Relaxed point defects in Ni3GeSi5 (P3m1)

Each is one defect in a periodic cell, named by the atoms that it adds and removes. Nearby atoms may have rearranged, and its site needn't be the most stable one. Unless it was free, the lattice is the bulk crystal's, which may come from another functional.

P in place of one Ni atom (Ge7Ni20PSi35), relaxed in r2SCAN:
63
Lattice="-1.9192 -9.9722 0 -7.6766 6.6481 0 3.8383 0 -9.4653" pbc="T T T"
Ni 0.003 -6.68 -9.455
Ni -0.012 0.017 -9.458
Si -3.832 -2.179 -8.804
Si -1.912 -5.542 -8.695
Si 1.917 -5.532 -8.688
Si -0.006 -2.215 -8.702
Si -1.942 1.121 -8.699
Si 1.93 1.092 -8.679
Si -3.829 4.445 -8.695
Ge -3.847 -0.01 -7.161
Ge -0.006 -6.641 -7.064
Ge -5.751 -3.335 -7.136
Ge -1.929 -3.336 -7.141
Ge 1.916 -3.322 -7.058
Ge 0.023 0.014 -7.068
Ge -1.929 3.297 -7.087
Ni 0.036 -8.861 -6.199
Ni -1.935 -5.543 -6.218
Ni -0.031 -2.213 -6.23
Ni -5.746 1.102 -6.203
Ni -1.931 1.082 -6.213
Ni -3.834 4.432 -6.202
P -3.84 -2.253 -5.866
Si -1.919 -7.766 -5.453
Si -0.007 -4.427 -5.452
Si 1.914 -1.112 -5.447
Si -3.835 2.21 -5.419
Si -3.835 -4.569 -5.331
Si -1.844 -1.059 -5.348
Si -5.834 -1.046 -5.347
Si -1.901 -5.542 -3.894
Si -7.675 -2.222 -3.883
Si -0.001 -2.2 -3.907
Si -5.763 1.124 -3.886
Si -1.931 1.111 -3.886
Si -3.834 4.415 -3.882
Si -3.841 -2.234 -3.579
Ni -1.925 -7.76 -3.133
Ni 0.002 -4.393 -3.132
Ni -3.847 2.21 -3.081
Ni -5.749 5.527 -3.129
Ni -3.819 -4.498 -3.016
Ni -5.788 -1.081 -3.039
Ni -1.901 -1.092 -3.031
Si -7.701 0.034 -2.377
Si 0.019 0.005 -2.357
Si -3.835 -6.686 -2.302
Si -5.773 -3.345 -2.344
Si -1.896 -3.336 -2.304
Si -3.844 0.023 -2.293
Si -5.759 3.33 -2.339
Si -1.922 -7.748 -0.796
Si -7.674 -4.434 -0.793
Si -7.671 2.255 -0.791
Si -3.817 -4.461 -0.719
Si -5.769 -1.091 -0.744
Si -1.926 -1.098 -0.729
Si -3.837 2.219 -0.747
Ni -5.741 -3.339 -0.078
Ni 0.002 0.005 -0.077
Ni -7.699 0.064 -0.109
Ni -1.909 -3.313 0
Ni -5.748 3.335 -0.031

P in place of one Ge atom (Ge6Ni21PSi35), relaxed in r2SCAN:
63
Lattice="-1.9192 -9.9722 0 -7.6766 6.6481 0 3.8383 0 -9.4653" pbc="T T T"
Ni -5.76 -3.328 -9.427
Si -1.914 -5.545 -8.68
Si 1.918 -5.538 -8.679
Si -3.832 -2.212 -8.682
Si -0.003 -2.217 -8.68
Si -1.919 1.106 -8.68
Si 1.909 1.11 -8.682
Si -3.837 4.421 -8.682
Ge 0.016 -6.656 -7.066
Ge -1.931 -3.333 -7.061
Ge 1.918 -3.306 -7.064
Ge -3.84 -0.007 -7.064
Ge 0.01 0.005 -7.067
Ge -1.925 3.332 -7.064
P -5.756 -3.322 -7.049
Ni 0.055 -8.891 -6.22
Ni -1.909 -5.559 -6.194
Ni -3.89 -2.245 -6.219
Ni -0.019 -2.211 -6.195
Ni -5.748 1.127 -6.196
Ni -1.919 1.11 -6.202
Ni -3.843 4.497 -6.217
Si -1.899 -7.777 -5.421
Si -3.826 -4.441 -5.41
Si -0.001 -4.429 -5.415
Si -5.757 -1.091 -5.407
Si -1.945 -1.114 -5.422
Si 1.901 -1.111 -5.401
Si -3.832 2.245 -5.428
Si -1.915 -5.547 -3.883
Si -7.668 -2.22 -3.894
Si -3.844 -2.219 -3.893
Si -0.005 -2.215 -3.883
Si -5.756 1.113 -3.885
Si -1.917 1.108 -3.89
Si -3.842 4.444 -3.893
Ni -1.912 -7.767 -3.089
Ni -3.836 -4.434 -3.091
Ni -0.001 -4.431 -3.09
Ni -5.758 -1.105 -3.087
Ni -1.924 -1.107 -3.09
Ni -3.837 2.224 -3.102
Ni -5.767 5.542 -3.076
Si -3.834 -6.651 -2.33
Si -5.758 -3.324 -2.322
Si -1.921 -3.325 -2.325
Si -7.677 0.002 -2.324
Si -3.841 0.006 -2.329
Si -0.007 -0.003 -2.297
Si -5.758 3.324 -2.325
Si -3.837 -4.435 -0.756
Si -5.759 -1.109 -0.754
Si -7.674 2.216 -0.755
Si -3.835 2.213 -0.761
Si -1.916 -7.765 -0.746
Si -7.68 -4.433 -0.741
Si -1.918 -1.109 -0.747
Ni -3.837 -6.651 -0.024
Ni -5.754 -3.326 -0.017
Ni -1.919 -3.329 -0.019
Ni -7.677 0.004 -0.019
Ni -3.842 -0.002 -0.025
Ni -5.751 3.317 -0.02

P in place of one Si atom (Ge7Ni21PSi34), relaxed in r2SCAN:
63
Lattice="-1.9192 -9.9722 0 -7.6766 6.6481 0 3.8383 0 -9.4653" pbc="T T T"
Si -1.925 -5.535 -8.675
Si 1.918 -5.543 -8.674
P -3.837 -2.215 -8.715
Si -0.003 -2.215 -8.676
Si -1.921 1.1 -8.675
Si 1.926 1.108 -8.675
Si -3.835 4.431 -8.675
Ge -0.001 -6.65 -7.062
Ge 1.919 -3.322 -7.064
Ge -0.004 0.004 -7.064
Ge -1.912 3.325 -7.065
Ge -5.772 -3.339 -7.042
Ge -1.898 -3.33 -7.046
Ge -3.844 0.022 -7.042
Ni -0.012 -8.863 -6.195
Ni -1.912 -5.545 -6.192
Ni -3.836 -2.215 -6.167
Ni 0.012 -2.204 -6.193
Ni -5.775 1.122 -6.19
Ni -1.917 1.119 -6.191
Ni -3.835 4.413 -6.193
Si -1.921 -7.754 -5.414
Si -3.837 -4.434 -5.416
Si -0.007 -4.423 -5.414
Si -5.761 -1.105 -5.423
Si -1.918 -1.105 -5.415
Si 1.926 -1.107 -5.422
Si -3.843 2.21 -5.413
Si -1.918 -5.54 -3.885
Si -7.678 -2.215 -3.89
Si -3.835 -2.218 -3.883
Si 0.002 -2.212 -3.888
Si -5.762 1.112 -3.887
Si -1.92 1.107 -3.885
Si -3.833 4.424 -3.888
Ni -1.923 -7.755 -3.094
Ni -3.839 -4.436 -3.087
Ni -0.003 -4.425 -3.088
Ni -5.756 -1.104 -3.103
Ni -1.918 -1.108 -3.085
Ni -3.84 2.211 -3.086
Ni -5.751 5.537 -3.106
Si -3.841 -6.65 -2.321
Si -5.759 -3.322 -2.331
Si -1.923 -3.323 -2.32
Si -7.679 0 -2.328
Si -3.839 -0.002 -2.325
Si 0.005 0.001 -2.327
Si -5.758 3.323 -2.326
Si -1.944 -7.745 -0.772
Si -7.673 -4.463 -0.78
Si -3.841 -4.428 -0.75
Si -5.733 -1.094 -0.779
Si -7.681 2.21 -0.751
Si -3.837 2.213 -0.75
Si -1.91 -1.109 -0.749
Ni -3.848 -6.641 -0.014
Ni -5.754 -3.326 -0.028
Ni -1.919 -3.326 -0.013
Ni -7.678 0.003 -0.025
Ni -3.826 0.001 -0.017
Ni 0.002 -0.006 -0.023
Ni -5.76 3.309 -0.019
